Relaxed crystal structures

Er2MgNi2 (P4/mbm), relaxed in r2SCAN:
{"group": "P4/mbm", "cell": {"a": 7.297, "c": 3.628}, "sites": [["Er", "4h", 0.1704, 0.6704, 0.5], ["Ni", "4g", 0.3788, 0.8788, 0], ["Mg", "2a", 0, 0, 0]]}

Er2ScNi2 (R-3), relaxed in r2SCAN:
{"group": "R-3", "cell": {"a": 8.207, "c": 15.563}, "sites": [["Er", "18f", 0.2424, 0.9824, 0.0939], ["Ni", "18f", 0.2458, 0.3116, 0.3972], ["Sc", "3b", 0, 0, 0.5], ["Sc", "6c", 0, 0, 0.2996]]}

Y2ScNi2 (R-3), relaxed in r2SCAN:
{"group": "R-3", "cell": {"a": 8.313, "c": 15.817}, "sites": [["Y", "18f", 0.242, 0.981, 0.0941], ["Ni", "18f", 0.2412, 0.3101, 0.3962], ["Sc", "3b", 0, 0, 0.5], ["Sc", "6c", 0, 0, 0.3007]]}

Y2ScNi2 (R-3), relaxed in BEEF-vdW:
{"group": "R-3", "cell": {"a": 8.366, "c": 15.856}, "sites": [["Y", "18f", 0.2405, 0.9824, 0.0936], ["Ni", "18f", 0.2432, 0.31, 0.3981], ["Sc", "3b", 0, 0, 0.5], ["Sc", "6c", 0, 0, 0.3008]]}

Lu2ScNi2 (R-3), relaxed in r2SCAN:
{"group": "R-3", "cell": {"a": 8.127, "c": 15.456}, "sites": [["Lu", "18f", 0.2413, 0.9847, 0.0941], ["Ni", "18f", 0.2475, 0.3124, 0.397], ["Sc", "3b", 0, 0, 0.5], ["Sc", "6c", 0, 0, 0.2976]]}

La6Sc3Ni6H (R-3), no spin, relaxed in r2SCAN:
{"group": "R-3", "cell": {"a": 8.643, "c": 16.117}, "sites": [["La", "18f", 0.2502, 0.9769, 0.092], ["Ni", "18f", 0.2396, 0.3096, 0.3985], ["Sc", "3b", 0, 0, 0.5], ["Sc", "6c", 0, 0, 0.3065], ["H", "3a", 0, 0, 0]]}

La2ScNi2 (R-3), relaxed in r2SCAN:
{"group": "R-3", "cell": {"a": 8.644, "c": 16.103}, "sites": [["La", "18f", 0.2484, 0.9753, 0.0913], ["Ni", "18f", 0.2368, 0.3085, 0.3986], ["Sc", "3b", 0, 0, 0.5], ["Sc", "6c", 0, 0, 0.3057]]}

Er2ZrNi2 (R-3), relaxed in r2SCAN:
{"group": "R-3", "cell": {"a": 8.165, "c": 15.741}, "sites": [["Er", "18f", 0.2429, 0.9864, 0.0923], ["Ni", "18f", 0.2424, 0.3093, 0.3989], ["Zr", "3b", 0, 0, 0.5], ["Zr", "6c", 0, 0, 0.3034]]}

Er2ScNi2 (C2/m), no spin, relaxed in r2SCAN:
{"group": "C2/m", "cell": {"a": 12.931, "b": 3.491, "c": 9.282, "beta": 103.51}, "sites": [["Sc", "4i", 0.1324, 0, 0.9987], ["Er", "4i", 0.4022, 0, 0.3178], ["Er", "4i", 0.144, 0, 0.359], ["Ni", "4i", 0.5354, 0, 0.1379], ["Ni", "4i", 0.742, 0, 0.2099]]}

Er2ScNi2 (P4/mbm), relaxed in r2SCAN:
{"group": "P4/mbm", "cell": {"a": 7.134, "c": 3.903}, "sites": [["Er", "4h", 0.1708, 0.6708, 0.5], ["Ni", "4g", 0.3762, 0.8762, 0], ["Sc", "2a", 0, 0, 0]]}

Er2ScNi2 (I4/mmm), relaxed in r2SCAN:
{"group": "I4/mmm", "cell": {"a": 3.253, "c": 18.721}, "sites": [["Sc", "2a", 0, 0, 0], ["Er", "4e", 0, 0, 0.1687], ["Ni", "4e", 0, 0, 0.4195]]}
